Relaxed surfaces of SnGe3 (P-4m2)

Miller indices refer to the conventional cell with roughly a = 4.2 Å, c = 6.0 Å. A slab's termination, or an adsorbate's site, needn't be the most stable one. Unless it was free, the lattice is the bulk crystal's, which may come from another functional.

A (001) slab with Sn2 beyond the crystal's formula (12 Ge and 6 Sn atoms), relaxed in r2SCAN:
18
Lattice="5.8974 0 0 0 5.8974 0 0 0 26.1382" pbc="T T F"
Sn 0.29 5.649 6.799
Sn 2.301 3.655 7.691
Ge 1.433 1.373 8.655
Ge 4.577 4.522 8.68
Ge 3.031 0.085 10.093
Ge 5.884 2.906 10.091
Ge 1.529 4.424 11.408
Ge 4.484 1.47 11.557
Sn 3.009 3.008 13.066
Sn 0.061 5.838 13.072
Ge 1.535 1.479 14.581
Ge 4.477 4.422 14.73
Ge 2.936 0.043 16.047
Ge 0.082 2.864 16.045
Ge 4.382 1.576 17.484
Ge 1.628 4.324 17.458
Sn 5.25 5.192 18.448
Sn 3.239 3.197 19.339

A (001) slab with Ge2Sn4 beyond the crystal's formula (8 Ge and 6 Sn atoms), relaxed in r2SCAN:
14
Lattice="5.8974 0 0 0 5.8974 0 0 0 22.9655" pbc="T T F"
Sn 4.142 4.179 6.569
Sn 2.128 2.164 7.481
Ge 5.744 3.061 8.463
Ge 3.007 5.78 8.454
Ge 4.395 1.487 9.871
Ge 1.398 4.49 9.87
Sn 5.832 0.025 11.484
Sn 2.875 2.967 11.483
Ge 1.402 1.448 13.11
Ge 4.405 4.441 13.08
Ge 2.969 0.073 14.5
Ge 5.68 2.833 14.512
Sn 2.066 3.699 15.489
Sn 4.085 1.686 16.392

A (001) slab with Ge2 beyond the crystal's formula (14 Ge and 4 Sn atoms), relaxed in r2SCAN:
18
Lattice="5.8974 0 0 0 5.8974 0 0 0 29.3108" pbc="T T F"
Ge 5.373 0.272 8.636
Sn 3.484 2.178 9.328
Ge 1.125 1.339 10.237
Ge 4.328 4.531 10.268
Ge 5.795 2.981 11.682
Ge 2.679 5.81 11.68
Ge 4.21 1.475 12.974
Ge 1.26 4.423 13.163
Sn 5.611 0 14.655
Sn 2.807 2.949 14.655
Ge 1.26 1.474 16.148
Ge 4.21 4.422 16.336
Ge 2.679 0.087 17.631
Ge 5.795 2.916 17.628
Ge 4.328 1.366 19.043
Ge 1.125 4.559 19.074
Sn 3.484 3.719 19.983
Ge 5.373 5.625 20.675

A (001) slab with GeSn beyond the crystal's formula (10 Ge and 4 Sn atoms), relaxed in r2SCAN:
14
Lattice="5.8974 0 0 0 5.8974 0 0 0 26.1382" pbc="T T F"
Sn 0.881 0.93 8.276
Ge 4.942 4.946 9.293
Ge 5.702 2.757 10.034
Ge 2.772 5.879 10.059
Ge 1.178 4.476 11.397
Ge 4.064 1.56 11.508
Sn 5.549 0 13.069
Sn 2.502 2.949 13.069
Ge 4.064 4.338 14.63
Ge 1.178 1.421 14.742
Ge 2.772 0.018 16.079
Ge 5.702 3.14 16.104
Ge 4.942 0.951 16.845
Sn 0.881 4.967 17.863

A (001) slab (12 Ge and 4 Sn atoms), relaxed in RPBE with the first 10 atoms held:
16
Lattice="4.2749 0 0 0 8.5499 0 0 0 24.8051" pbc="T T F"
Ge 0 6.984 5.804
Ge 0 0.884 6.594
Ge 2.137 2.143 7.188
Ge 2.137 6.465 7.23
Ge 2.137 0 8.721
Ge 2.137 4.275 8.721
Sn 0 0 10.342
Sn 0 4.275 10.342
Ge 0 2.137 11.963
Ge 0 6.412 11.963
Ge 2.137 2.061 13.418
Ge 2.137 6.469 13.353
Ge 2.137 4.254 14.826
Ge 2.137 8.497 14.909
Sn 0 5.468 15.883
Sn 0 8.321 16.702

A (001) slab (12 Ge and 4 Sn atoms), relaxed in RPBE with the first 10 atoms held:
16
Lattice="4.2749 0 0 0 8.5499 0 0 0 24.8051" pbc="T T F"
Sn 0 8.382 5.654
Sn 0 5.511 6.418
Ge 2.137 4.249 7.423
Ge 2.137 8.523 7.455
Ge 2.137 2.137 8.927
Ge 2.137 6.412 8.927
Ge 0 2.137 10.342
Ge 0 6.412 10.342
Sn 0 0 11.963
Sn 0 4.275 11.963
Ge 2.137 8.474 13.55
Ge 2.137 4.305 13.661
Ge 2.137 2.092 15.087
Ge 2.137 6.473 15.135
Ge 0 0.866 15.733
Ge 0 6.991 16.567

A (001) slab with C added as an adsorbate (1 C, 24 Ge and 8 Sn atoms), relaxed in RPBE with the first 20 atoms held:
33
Lattice="8.5499 0 0 0 8.5499 0 0 0 24.8051" pbc="T T F"
Sn 0 8.382 5.654
Sn 4.275 8.382 5.654
Sn 0 5.511 6.418
Sn 4.275 5.511 6.418
Ge 2.137 4.249 7.423
Ge 6.412 4.249 7.423
Ge 2.137 8.523 7.455
Ge 6.412 8.523 7.455
Ge 2.137 2.137 8.927
Ge 6.412 2.137 8.927
Ge 2.137 6.412 8.927
Ge 6.412 6.412 8.927
Ge 0 2.137 10.342
Ge 4.275 2.137 10.342
Ge 0 6.412 10.342
Ge 4.275 6.412 10.342
Sn 0 0 11.963
Sn 4.275 0 11.963
Sn 0 4.275 11.963
Sn 4.275 4.275 11.963
Ge 6.411 0.085 13.529
Ge 2.166 0.322 13.587
Ge 2.101 4.105 13.619
Ge 6.418 4.33 13.647
C 3.042 7.398 14.567
Ge 1.656 6.182 14.957
Ge 6.543 6.538 15.046
Ge 6.401 2.143 15.063
Ge 2.281 2.201 15.277
Ge 4.48 7.82 15.74
Ge 0.068 1.113 15.836
Ge 8.506 7.152 16.598
Ge 4.424 1.677 16.73

A (001) slab with C added as an adsorbate (1 C, 24 Ge and 8 Sn atoms), relaxed in RPBE with the first 20 atoms held:
33
Lattice="8.5499 0 0 0 8.5499 0 0 0 24.8051" pbc="T T F"
Sn 0 8.382 5.654
Sn 4.275 8.382 5.654
Sn 0 5.511 6.418
Sn 4.275 5.511 6.418
Ge 2.137 4.249 7.423
Ge 6.412 4.249 7.423
Ge 2.137 8.523 7.455
Ge 6.412 8.523 7.455
Ge 2.137 2.137 8.927
Ge 6.412 2.137 8.927
Ge 2.137 6.412 8.927
Ge 6.412 6.412 8.927
Ge 0 2.137 10.342
Ge 4.275 2.137 10.342
Ge 0 6.412 10.342
Ge 4.275 6.412 10.342
Sn 0 0 11.963
Sn 4.275 0 11.963
Sn 0 4.275 11.963
Sn 4.275 4.275 11.963
Ge 2.118 8.515 13.544
Ge 6.432 8.515 13.544
Ge 2.15 4.215 13.657
Ge 6.4 4.215 13.657
Ge 2.299 6.439 14.971
Ge 6.251 6.439 14.971
Ge 2.039 2.008 15.078
Ge 6.511 2.008 15.078
Ge 4.275 0.987 15.712
Ge 0 6.851 16.15
C 0 0.132 16.349
Ge 4.275 7.081 16.542
Ge 0 1.934 16.902

A (001) slab (24 Ge and 8 Sn atoms), relaxed in RPBE with the first 20 atoms held:
32
Lattice="8.5499 0 0 0 8.5499 0 0 0 24.8051" pbc="T T F"
Sn 0 8.382 5.654
Sn 4.275 8.382 5.654
Sn 0 5.511 6.418
Sn 4.275 5.511 6.418
Ge 2.137 4.249 7.423
Ge 6.412 4.249 7.423
Ge 2.137 8.523 7.455
Ge 6.412 8.523 7.455
Ge 2.137 2.137 8.927
Ge 6.412 2.137 8.927
Ge 2.137 6.412 8.927
Ge 6.412 6.412 8.927
Ge 0 2.137 10.342
Ge 4.275 2.137 10.342
Ge 0 6.412 10.342
Ge 4.275 6.412 10.342
Sn 0 0 11.963
Sn 4.275 0 11.963
Sn 0 4.275 11.963
Sn 4.275 4.275 11.963
Ge 2.123 0.049 13.553
Ge 6.398 0.008 13.557
Ge 2.153 4.296 13.682
Ge 6.428 4.274 13.683
Ge 2.127 6.528 15.048
Ge 2.343 2.104 15.1
Ge 6.401 2.063 15.071
Ge 6.629 6.482 15.087
Ge 0.117 1.083 15.747
Ge 4.399 7.492 15.731
Ge 4.383 1.396 16.636
Ge 0.114 7.176 16.639

A (110) slab (9 Ge and 3 Sn atoms), relaxed in RPBE with the first 4 atoms held:
12
Lattice="6.0457 0 0 0 6.0732 0 0 0 21.8371" pbc="T T F"
Sn 3.023 0 10.163
Ge 0 3.037 10.163
Ge 4.534 1.621 11.674
Ge 1.511 4.452 11.674
Sn 0.597 5.745 6.828
Ge 2.52 3.839 7.832
Ge 1.505 1.654 8.634
Ge 4.782 4.579 8.582
Ge 2.892 2.928 13.155
Sn 5.798 5.72 13.292
Ge 0.561 2.09 14.01
Ge 4.695 3.742 14.895

A (110) slab (9 Ge and 3 Sn atoms), relaxed in RPBE with the first 6 atoms held:
12
Lattice="6.0457 0 0 0 6.0732 0 0 0 21.8371" pbc="T T F"
Ge 4.695 3.742 5.692
Ge 0.561 2.09 6.578
Sn 5.798 5.72 7.295
Ge 2.892 2.928 7.432
Ge 4.534 1.621 8.913
Ge 1.511 4.452 8.913
Ge 6.032 3.033 10.405
Sn 3.048 6.055 10.51
Ge 1.486 1.661 11.964
Ge 4.802 4.545 12.045
Ge 2.526 3.827 12.785
Sn 0.61 5.745 13.782

A (110) slab with C added as an adsorbate (1 C, 9 Ge and 3 Sn atoms), relaxed in RPBE with the first 6 atoms held:
13
Lattice="6.0457 0 0 0 6.0732 0 0 0 21.8371" pbc="T T F"
Sn 0.597 5.745 5.578
Ge 2.52 3.839 6.582
Ge 4.782 4.579 7.332
Ge 1.505 1.654 7.384
Sn 3.023 0 8.913
Ge 0 3.037 8.913
Ge 4.711 1.526 10.376
Ge 1.304 4.572 10.538
C 1.817 3.215 11.879
Ge 3.702 3.159 11.922
Sn 5.931 0.049 12.313
Ge 0.602 2.61 13.221
Ge 4.712 4.218 13.961

A (110) slab (9 Ge and 3 Sn atoms), relaxed in RPBE with the first 6 atoms held:
12
Lattice="6.0457 0 0 0 6.0732 0 0 0 21.8371" pbc="T T F"
Sn 0.597 5.745 5.578
Ge 2.52 3.839 6.582
Ge 4.782 4.579 7.332
Ge 1.505 1.654 7.384
Sn 3.023 0 8.913
Ge 0 3.037 8.913
Ge 1.469 4.476 10.389
Ge 4.554 1.632 10.546
Ge 2.797 2.933 11.893
Sn 5.772 5.632 12.108
Ge 0.474 2.041 12.754
Ge 4.595 3.672 13.67

A (102) slab (9 Ge and 3 Sn atoms), relaxed in RPBE with the first 6 atoms held:
12
Lattice="4.2749 0 0 0 10.4873 0 0 0 21.6228" pbc="T T F"
Ge 0 4.321 9.532
Sn 0 7.002 9.616
Ge 2.137 0.016 10.853
Ge 2.137 7.941 10.937
Ge 0 0.835 12.007
Sn 0 3.517 12.091
Sn 0 9.728 7.931
Ge 2.137 3.524 8.256
Ge 2.137 0.916 8.479
Ge 2.137 7.239 13.364
Ge 2.137 4.556 13.545
Ge 0 8.793 13.514

A (102) slab (9 Ge and 3 Sn atoms), relaxed in RPBE with the first 7 atoms held:
12
Lattice="4.2749 0 0 0 10.4873 0 0 0 21.6228" pbc="T T F"
Sn 0 9.728 6.681
Ge 2.137 3.524 7.006
Ge 2.137 0.916 7.229
Ge 0 4.321 8.282
Sn 0 7.002 8.366
Ge 2.137 0.016 9.603
Ge 2.137 7.941 9.687
Ge 0 0.64 10.909
Sn 0 3.612 11.123
Ge 2.137 7.245 12.118
Ge 0 8.761 12.303
Ge 2.137 4.621 12.514

A (102) slab (9 Ge and 3 Sn atoms), relaxed in RPBE with the first 7 atoms held:
12
Lattice="4.2749 0 0 0 10.4873 0 0 0 21.6228" pbc="T T F"
Ge 2.137 4.556 6.828
Ge 0 8.793 6.859
Ge 2.137 7.239 7.009
Sn 0 3.517 8.282
Ge 0 0.835 8.366
Ge 2.137 7.941 9.435
Ge 2.137 0.016 9.519
Sn 0 7.086 10.887
Ge 0 4.238 11.079
Ge 2.137 0.886 11.913
Ge 2.137 3.452 12.307
Sn 0 9.741 12.503

A (102) slab with C added as an adsorbate (1 C, 18 Ge and 6 Sn atoms), relaxed in RPBE with the first 14 atoms held:
25
Lattice="8.5499 0 0 0 10.4873 0 0 0 21.6228" pbc="T T F"
Sn 0 9.728 6.681
Sn 4.275 9.728 6.681
Ge 2.137 3.524 7.006
Ge 6.412 3.524 7.006
Ge 2.137 0.916 7.229
Ge 6.412 0.916 7.229
Ge 0 4.321 8.282
Ge 4.275 4.321 8.282
Sn 0 7.002 8.366
Sn 4.275 7.002 8.366
Ge 2.137 0.016 9.603
Ge 6.412 0.016 9.603
Ge 2.137 7.941 9.687
Ge 6.412 7.941 9.687
Ge 4.293 0.838 10.855
Ge 8.532 0.837 10.853
Sn 0.174 3.701 11.033
Sn 4.104 3.704 11.034
Ge 6.415 5.046 11.67
Ge 2.136 6.934 11.953
Ge 6.417 7.573 12.175
Ge 0.338 9.277 12.541
Ge 3.939 9.276 12.541
Ge 2.137 4.521 12.806
C 2.138 8.692 12.905

A (102) slab (18 Ge and 6 Sn atoms), relaxed in RPBE with the first 14 atoms held:
24
Lattice="8.5499 0 0 0 10.4873 0 0 0 21.6228" pbc="T T F"
Sn 0 9.728 6.681
Sn 4.275 9.728 6.681
Ge 2.137 3.524 7.006
Ge 6.412 3.524 7.006
Ge 2.137 0.916 7.229
Ge 6.412 0.916 7.229
Ge 0 4.321 8.282
Ge 4.275 4.321 8.282
Sn 0 7.002 8.366
Sn 4.275 7.002 8.366
Ge 2.137 0.016 9.603
Ge 6.412 0.016 9.603
Ge 2.137 7.941 9.687
Ge 6.412 7.941 9.687
Ge 0.001 0.634 10.917
Ge 4.278 0.616 10.909
Sn 4.463 3.63 11.087
Sn 8.382 3.585 11.081
Ge 2.14 4.807 11.905
Ge 6.523 7.26 12.107
Ge 2.076 7.383 12.134
Ge 4.348 8.724 12.221
Ge 8.516 8.915 12.601
Ge 6.435 4.674 12.758

A (001) slab with O added as an adsorbate (24 Ge, 1 O and 8 Sn atoms), relaxed in RPBE with the first 20 atoms held:
33
Lattice="8.5499 0 0 0 8.5499 0 0 0 24.8051" pbc="T T F"
Sn 0 8.382 5.654
Sn 4.275 8.382 5.654
Sn 0 5.511 6.418
Sn 4.275 5.511 6.418
Ge 2.137 4.249 7.423
Ge 6.412 4.249 7.423
Ge 2.137 8.523 7.455
Ge 6.412 8.523 7.455
Ge 2.137 2.137 8.927
Ge 6.412 2.137 8.927
Ge 2.137 6.412 8.927
Ge 6.412 6.412 8.927
Ge 0 2.137 10.342
Ge 4.275 2.137 10.342
Ge 0 6.412 10.342
Ge 4.275 6.412 10.342
Sn 0 0 11.963
Sn 4.275 0 11.963
Sn 0 4.275 11.963
Sn 4.275 4.275 11.963
Ge 2.122 0.02 13.579
Ge 6.428 0.02 13.579
Ge 2.157 4.236 13.641
Ge 6.393 4.236 13.641
Ge 2.371 6.439 15.005
Ge 6.179 6.439 15.005
Ge 2.046 2.091 15.107
Ge 6.504 2.091 15.107
Ge 4.275 1.107 15.784
Ge 0 6.932 15.83
Ge 4.275 7.182 16.664
Ge 0 1.737 16.848
O 0 8.42 16.812

A (001) slab with O added as an adsorbate (24 Ge, 1 O and 8 Sn atoms), relaxed in RPBE with the first 20 atoms held:
33
Lattice="8.5499 0 0 0 8.5499 0 0 0 24.8051" pbc="T T F"
Ge 0 6.984 5.804
Ge 4.275 6.984 5.804
Ge 0 0.884 6.594
Ge 4.275 0.884 6.594
Ge 2.137 2.143 7.188
Ge 6.412 2.143 7.188
Ge 2.137 6.465 7.23
Ge 6.412 6.465 7.23
Ge 2.137 0 8.721
Ge 6.412 0 8.721
Ge 2.137 4.275 8.721
Ge 6.412 4.275 8.721
Sn 0 0 10.342
Sn 4.275 0 10.342
Sn 0 4.275 10.342
Sn 4.275 4.275 10.342
Ge 0 2.137 11.963
Ge 4.275 2.137 11.963
Ge 0 6.412 11.963
Ge 4.275 6.412 11.963
Ge 2.16 2.165 13.411
Ge 6.389 2.166 13.411
Ge 2.126 6.374 13.373
Ge 6.424 6.374 13.374
Ge 2.428 8.495 14.774
Ge 6.119 8.497 14.774
Ge 1.962 4.276 14.873
Ge 6.589 4.276 14.875
Sn -0.001 0.448 15.784
Sn 4.275 5.235 15.845
Sn 4.274 8.115 16.811
O 0.004 2.052 16.945
Sn -0.001 4.117 16.915

A (001) slab with CO added as an adsorbate (1 C, 24 Ge, 1 O and 8 Sn atoms), relaxed in RPBE with the first 20 atoms held:
34
Lattice="8.5499 0 0 0 8.5499 0 0 0 24.8051" pbc="T T F"
Sn 0 8.382 5.654
Sn 4.275 8.382 5.654
Sn 0 5.511 6.418
Sn 4.275 5.511 6.418
Ge 2.137 4.249 7.423
Ge 6.412 4.249 7.423
Ge 2.137 8.523 7.455
Ge 6.412 8.523 7.455
Ge 2.137 2.137 8.927
Ge 6.412 2.137 8.927
Ge 2.137 6.412 8.927
Ge 6.412 6.412 8.927
Ge 0 2.137 10.342
Ge 4.275 2.137 10.342
Ge 0 6.412 10.342
Ge 4.275 6.412 10.342
Sn 0 0 11.963
Sn 4.275 0 11.963
Sn 0 4.275 11.963
Sn 4.275 4.275 11.963
Ge 2.151 0.013 13.524
Ge 6.399 0.013 13.524
Ge 2.136 4.246 13.68
Ge 6.414 4.246 13.68
Ge 2.306 6.509 15.013
Ge 6.243 6.509 15.013
Ge 2.014 2.033 15.097
Ge 6.536 2.033 15.097
Ge 4.275 1.057 15.774
Ge 0 7.38 15.949
Ge 4.275 7.151 16.626
Ge 0 1.417 16.72
C 0 6.574 17.788
O 0 6.08 18.831

A (001) slab with CO added as an adsorbate (1 C, 24 Ge, 1 O and 8 Sn atoms), relaxed in RPBE with the first 20 atoms held:
34
Lattice="8.5499 0 0 0 8.5499 0 0 0 24.8051" pbc="T T F"
Ge 0 6.984 5.804
Ge 4.275 6.984 5.804
Ge 0 0.884 6.594
Ge 4.275 0.884 6.594
Ge 2.137 2.143 7.188
Ge 6.412 2.143 7.188
Ge 2.137 6.465 7.23
Ge 6.412 6.465 7.23
Ge 2.137 0 8.721
Ge 6.412 0 8.721
Ge 2.137 4.275 8.721
Ge 6.412 4.275 8.721
Sn 0 0 10.342
Sn 4.275 0 10.342
Sn 0 4.275 10.342
Sn 4.275 4.275 10.342
Ge 0 2.137 11.963
Ge 4.275 2.137 11.963
Ge 0 6.412 11.963
Ge 4.275 6.412 11.963
Ge 2.158 6.394 13.343
Ge 6.392 6.394 13.344
Ge 2.136 2.141 13.421
Ge 6.413 2.142 13.422
Ge 1.976 4.299 14.841
Ge 6.572 4.3 14.843
Ge 2.333 8.5 14.808
Ge 6.212 8.501 14.809
Sn 4.274 5.265 15.841
Sn 8.547 7.593 15.893
Sn -0.001 4.694 16.762
Sn 4.272 8.125 16.753
C 0.016 0.156 17.971
O 0.037 0.705 18.979

A (001) slab (24 Ge and 8 Sn atoms), relaxed in RPBE with the first 20 atoms held:
32
Lattice="8.5499 0 0 0 8.5499 0 0 0 24.8051" pbc="T T F"
Sn 0 8.382 5.654
Sn 4.275 8.382 5.654
Sn 0 5.511 6.418
Sn 4.275 5.511 6.418
Ge 2.137 4.249 7.423
Ge 6.412 4.249 7.423
Ge 2.137 8.523 7.455
Ge 6.412 8.523 7.455
Ge 2.137 2.137 8.927
Ge 6.412 2.137 8.927
Ge 2.137 6.412 8.927
Ge 6.412 6.412 8.927
Ge 0 2.137 10.342
Ge 4.275 2.137 10.342
Ge 0 6.412 10.342
Ge 4.275 6.412 10.342
Sn 0 0 11.963
Sn 4.275 0 11.963
Sn 0 4.275 11.963
Sn 4.275 4.275 11.963
Ge 2.136 0.019 13.546
Ge 6.413 0.019 13.546
Ge 2.137 4.278 13.684
Ge 6.413 4.278 13.684
Ge 2.027 2.071 15.083
Ge 6.523 2.071 15.083
Ge 2.25 6.498 15.072
Ge 6.3 6.498 15.072
Ge 4.275 1.073 15.74
Ge 0 7.48 15.733
Ge 0 1.384 16.639
Ge 4.275 7.171 16.643

A (110) slab with O added as an adsorbate (9 Ge, 1 O and 3 Sn atoms), relaxed in RPBE with the first 6 atoms held:
13
Lattice="6.0457 0 0 0 6.0732 0 0 0 21.8371" pbc="T T F"
Ge 4.695 3.742 5.692
Ge 0.561 2.09 6.578
Sn 5.798 5.72 7.295
Ge 2.892 2.928 7.432
Ge 4.534 1.621 8.913
Ge 1.511 4.452 8.913
Ge 0.015 3.027 10.408
Sn 3.062 6.03 10.503
Ge 1.318 1.452 11.969
Ge 4.823 4.557 12.011
Ge 2.729 3.416 12.756
O 1.904 4.492 13.9
Sn 0.293 5.83 14.058

A (110) slab with CO added as an adsorbate (1 C, 9 Ge, 1 O and 3 Sn atoms), relaxed in RPBE with the first 6 atoms held:
14
Lattice="6.0457 0 0 0 6.0732 0 0 0 21.8371" pbc="T T F"
Sn 0.597 5.745 5.578
Ge 2.52 3.839 6.582
Ge 4.782 4.579 7.332
Ge 1.505 1.654 7.384
Sn 3.023 0 8.913
Ge 0 3.037 8.913
Ge 1.541 4.473 10.426
Ge 4.556 1.542 10.458
Ge 3.165 3.122 11.908
Sn 5.934 5.892 12.052
Ge 0.911 2.254 12.995
Ge 4.91 3.931 13.745
C 1.507 1.707 14.826
O 1.878 1.331 15.855

A (110) slab with CO added as an adsorbate (1 C, 9 Ge, 1 O and 3 Sn atoms), relaxed in RPBE with the first 6 atoms held:
14
Lattice="6.0457 0 0 0 6.0732 0 0 0 21.8371" pbc="T T F"
Ge 4.695 3.742 5.692
Ge 0.561 2.09 6.578
Sn 5.798 5.72 7.295
Ge 2.892 2.928 7.432
Ge 4.534 1.621 8.913
Ge 1.511 4.452 8.913
Ge 6.031 2.982 10.42
Sn 3.111 6.056 10.458
Ge 1.35 1.409 11.952
Ge 4.714 4.502 11.996
Ge 2.446 3.555 12.916
Sn 0.479 5.552 13.854
C 3.052 2.883 14.697
O 3.452 2.538 15.726

A (102) slab with O added as an adsorbate (18 Ge, 1 O and 6 Sn atoms), relaxed in RPBE with the first 14 atoms held:
25
Lattice="8.5499 0 0 0 10.4873 0 0 0 21.6228" pbc="T T F"
Sn 0 9.728 6.681
Sn 4.275 9.728 6.681
Ge 2.137 3.524 7.006
Ge 6.412 3.524 7.006
Ge 2.137 0.916 7.229
Ge 6.412 0.916 7.229
Ge 0 4.321 8.282
Ge 4.275 4.321 8.282
Sn 0 7.002 8.366
Sn 4.275 7.002 8.366
Ge 2.137 0.016 9.603
Ge 6.412 0.016 9.603
Ge 2.137 7.941 9.687
Ge 6.412 7.941 9.687
Ge 0 0.754 10.83
Ge 4.275 0.547 10.953
Sn 4.275 3.44 11.086
Sn 0 3.648 11.101
Ge 2.417 7.181 12.079
Ge 6.133 7.181 12.079
O 0 10.043 12.279
Ge 2.194 4.61 12.408
Ge 6.356 4.61 12.408
Ge 0 8.242 12.42
Ge 4.275 8.91 12.79

A (102) slab (18 Ge and 6 Sn atoms), relaxed in RPBE with the first 14 atoms held:
24
Lattice="8.5499 0 0 0 10.4873 0 0 0 21.6228" pbc="T T F"
Sn 0 9.728 6.681
Sn 4.275 9.728 6.681
Ge 2.137 3.524 7.006
Ge 6.412 3.524 7.006
Ge 2.137 0.916 7.229
Ge 6.412 0.916 7.229
Ge 0 4.321 8.282
Ge 4.275 4.321 8.282
Sn 0 7.002 8.366
Sn 4.275 7.002 8.366
Ge 2.137 0.016 9.603
Ge 6.412 0.016 9.603
Ge 2.137 7.941 9.687
Ge 6.412 7.941 9.687
Ge 0 0.572 10.921
Ge 4.275 0.592 10.94
Sn 4.275 3.51 11.102
Sn 0 3.57 11.108
Ge 2.256 7.272 12.108
Ge 6.294 7.272 12.108
Ge 0 8.642 12.175
Ge 2.15 4.649 12.402
Ge 6.399 4.649 12.402
Ge 4.275 8.896 12.675

A (102) slab with CO added as an adsorbate (1 C, 18 Ge, 1 O and 6 Sn atoms), relaxed in RPBE with the first 14 atoms held:
26
Lattice="8.5499 0 0 0 10.4873 0 0 0 21.6228" pbc="T T F"
Sn 0 9.728 6.681
Sn 4.275 9.728 6.681
Ge 2.137 3.524 7.006
Ge 6.412 3.524 7.006
Ge 2.137 0.916 7.229
Ge 6.412 0.916 7.229
Ge 0 4.321 8.282
Ge 4.275 4.321 8.282
Sn 0 7.002 8.366
Sn 4.275 7.002 8.366
Ge 2.137 0.016 9.603
Ge 6.412 0.016 9.603
Ge 2.137 7.941 9.687
Ge 6.412 7.941 9.687
Ge 0.006 0.616 10.905
Ge 4.269 0.616 10.905
Sn 0.251 3.566 11.016
Sn 4.024 3.566 11.016
Ge 6.412 4.9 11.827
Ge 2.137 7.251 12.096
Ge 6.412 7.503 12.15
Ge 0.091 8.848 12.484
Ge 4.184 8.848 12.484
Ge 2.137 4.673 12.74
C 6.412 4.414 13.75
O 6.412 4.077 14.858

A (102) slab with CO added as an adsorbate (1 C, 18 Ge, 1 O and 6 Sn atoms), relaxed in RPBE with the first 14 atoms held:
26
Lattice="8.5499 0 0 0 10.4873 0 0 0 21.6228" pbc="T T F"
Sn 0 9.728 6.681
Sn 4.275 9.728 6.681
Ge 2.137 3.524 7.006
Ge 6.412 3.524 7.006
Ge 2.137 0.916 7.229
Ge 6.412 0.916 7.229
Ge 0 4.321 8.282
Ge 4.275 4.321 8.282
Sn 0 7.002 8.366
Sn 4.275 7.002 8.366
Ge 2.137 0.016 9.603
Ge 6.412 0.016 9.603
Ge 2.137 7.941 9.687
Ge 6.412 7.941 9.687
Ge 0.009 0.926 10.747
Ge 4.282 0.531 10.956
Sn 0.19 3.726 11.026
Sn 4.159 3.411 11.064
Ge 6.386 4.659 11.941
Ge 2.502 7.086 12.07
Ge 6.284 7.206 12.106
Ge 0.154 8.129 12.127
C 0.057 10.274 12.501
Ge 2.237 4.554 12.656
Ge 4.316 8.869 12.815
O 0.045 0.154 13.642

A (102) slab with O added as an adsorbate (18 Ge, 1 O and 6 Sn atoms), relaxed in RPBE with the first 14 atoms held:
25
Lattice="8.5499 0 0 0 10.4873 0 0 0 21.6228" pbc="T T F"
Sn 0 9.728 6.681
Sn 4.275 9.728 6.681
Ge 2.137 3.524 7.006
Ge 6.412 3.524 7.006
Ge 2.137 0.916 7.229
Ge 6.412 0.916 7.229
Ge 0 4.321 8.282
Ge 4.275 4.321 8.282
Sn 0 7.002 8.366
Sn 4.275 7.002 8.366
Ge 2.137 0.016 9.603
Ge 6.412 0.016 9.603
Ge 2.137 7.941 9.687
Ge 6.412 7.941 9.687
Ge 0.004 0.775 10.814
Ge 4.275 0.568 10.946
Sn 4.139 3.477 11.072
Sn 0.164 3.677 11.095
Ge 6.372 4.713 11.984
Ge 2.468 7.168 12.075
Ge 6.191 7.271 12.107
O 0.036 10.071 12.272
Ge 0.076 8.27 12.418
Ge 2.214 4.623 12.694
Ge 4.265 8.949 12.8

A (001) slab with N added as an adsorbate (24 Ge, 1 N and 8 Sn atoms), relaxed in RPBE with the first 20 atoms held:
33
Lattice="8.5499 0 0 0 8.5499 0 0 0 24.8051" pbc="T T F"
Sn 0 8.382 5.654
Sn 4.275 8.382 5.654
Sn 0 5.511 6.418
Sn 4.275 5.511 6.418
Ge 2.137 4.249 7.423
Ge 6.412 4.249 7.423
Ge 2.137 8.523 7.455
Ge 6.412 8.523 7.455
Ge 2.137 2.137 8.927
Ge 6.412 2.137 8.927
Ge 2.137 6.412 8.927
Ge 6.412 6.412 8.927
Ge 0 2.137 10.342
Ge 4.275 2.137 10.342
Ge 0 6.412 10.342
Ge 4.275 6.412 10.342
Sn 0 0 11.963
Sn 4.275 0 11.963
Sn 0 4.275 11.963
Sn 4.275 4.275 11.963
Ge 2.112 4.191 13.646
Ge 6.438 4.191 13.646
Ge 2.157 8.534 13.616
Ge 6.393 8.534 13.616
Ge 1.929 6.39 14.989
Ge 6.62 6.39 14.989
Ge 2.257 2.062 15.141
Ge 6.293 2.062 15.141
Ge 0 1.044 15.672
Ge 4.275 6.932 15.926
Ge 0 7.138 16.597
N 4.274 8.397 16.885
Ge 4.275 1.639 17.054

A (001) slab with N added as an adsorbate (24 Ge, 1 N and 8 Sn atoms), relaxed in RPBE with the first 20 atoms held:
33
Lattice="8.5499 0 0 0 8.5499 0 0 0 24.8051" pbc="T T F"
Sn 0 8.382 5.654
Sn 4.275 8.382 5.654
Sn 0 5.511 6.418
Sn 4.275 5.511 6.418
Ge 2.137 4.249 7.423
Ge 6.412 4.249 7.423
Ge 2.137 8.523 7.455
Ge 6.412 8.523 7.455
Ge 2.137 2.137 8.927
Ge 6.412 2.137 8.927
Ge 2.137 6.412 8.927
Ge 6.412 6.412 8.927
Ge 0 2.137 10.342
Ge 4.275 2.137 10.342
Ge 0 6.412 10.342
Ge 4.275 6.412 10.342
Sn 0 0 11.963
Sn 4.275 0 11.963
Sn 0 4.275 11.963
Sn 4.275 4.275 11.963
Ge 6.377 0 13.636
Ge 2.088 8.528 13.606
Ge 2.159 4.33 13.666
Ge 6.469 4.283 13.655
Ge 7.308 6.456 14.737
Ge 2.595 2.12 14.979
Ge 1.339 6.49 14.969
Ge 6.945 2.161 15.065
Ge 4.838 0.951 15.725
Ge 0.564 1.094 16.038
N 7.115 6.88 16.622
Ge 0.389 7.344 17.349
Ge 5.986 7.957 17.595

A (110) slab with N added as an adsorbate (9 Ge, 1 N and 3 Sn atoms), relaxed in RPBE with the first 6 atoms held:
13
Lattice="6.0457 0 0 0 6.0732 0 0 0 21.8371" pbc="T T F"
Sn 0.597 5.745 5.578
Ge 2.52 3.839 6.582
Ge 4.782 4.579 7.332
Ge 1.505 1.654 7.384
Sn 3.023 0 8.913
Ge 0 3.037 8.913
Ge 1.51 4.408 10.446
Ge 4.621 1.598 10.476
Ge 3.253 3.202 11.885
Sn 5.807 5.761 12.028
Ge 1.205 1.924 12.878
N 0.158 2.985 13.809
Ge 4.763 4.04 14.137
